Computed properties of BaRaPd2O6 (P3m1)

BaRaPd2O6 was built from RaPdO3 (P63mc; itself a constructed crystal) by replacing 50% of the Ra by Sr in an ordered pattern, then replacing Sr by Ba.

Method
r2SCAN: meta-GGA DFT (our DFT code), gave the structure
HSE06: hybrid DFT (our DFT code), relaxed for itself
PBEsol: plane-wave DFT (our DFT code), relaxed for itself

Computing times, on virtual CPUs of a shared AMD EPYC server
Method | k-points | One run
r2SCAN (our DFT code) | 5×5×5 | 52 s on 1 CPU
PBEsol (our DFT code) | 5×5×5 | 41 s on 1 CPU
r2SCAN+D3(BJ) (our DFT code) | 5×5×5 | 38 s on 1 CPU
MS1 (VASP) | 5×5×5 | not given
PBEsol0 (VASP) | 3×3×3 | not given
HSE06 (our DFT code) | 3×3×3 | 94 s on 1 CPU
One run is the wall time to compute the 10-atom cell from scratch, at fixed geometry with those k-points, plus any analysis of its bands, orbitals and charges, which differs between methods. Semilocal runs correct the energies, forces and stresses of PBEsol0 (VASP) and HSE06 (our DFT code) for a coarse k-mesh, and a single run's time leaves them out.

Spin-orbit coupling is left out of the properties listed below, though the crystal holds Ra. The HSE06 k-mesh is coarse, which can put its gap about 0.05 eV off.

Properties
Property | r2SCAN | HSE06 | PBEsol
Band gap (eV) | 1.88 | 3.39 | 1.55
Formation energy (eV/atom) | −1.625 | −1.426 | −1.526
Volume per atom (Å³) | 15.48 | 15.49 | 15.19
Mean static permittivity | 15.2 | n/a | 14.9
Bulk modulus (GPa) | n/a | 66 | 68
Harmonic-mean electron mass (m_e) | 1.456 | 1.399 | 1.512

In r2SCAN the gap is indirect; the valence edge is mainly O p and Pd d; the conduction edge is mainly O p and Pd d.

Stability
At 0 K, r2SCAN finds no imaginary vibration at the zone centre.

Structure
The crystal is trigonal (P3m1). Its primitive cell in POSCAR format:
BaRaPd2O6
1.0
5.7932 0 0
-2.8966 5.0171 0
0 0 5.3244
O Pd Ba Ra
6 2 1 1
Direct
0.151 0.849 0.4257
0.3013 0.1506 0.9276
0.151 0.3021 0.4257
0.8494 0.1506 0.9276
0.6979 0.849 0.4257
0.8494 0.6987 0.9276
0 0 0.1781
0 0 0.6783
0.3333 0.6667 0.0268
0.6667 0.3333 0.5138

Pd has 6 O at 2.01 to 2.03 Å.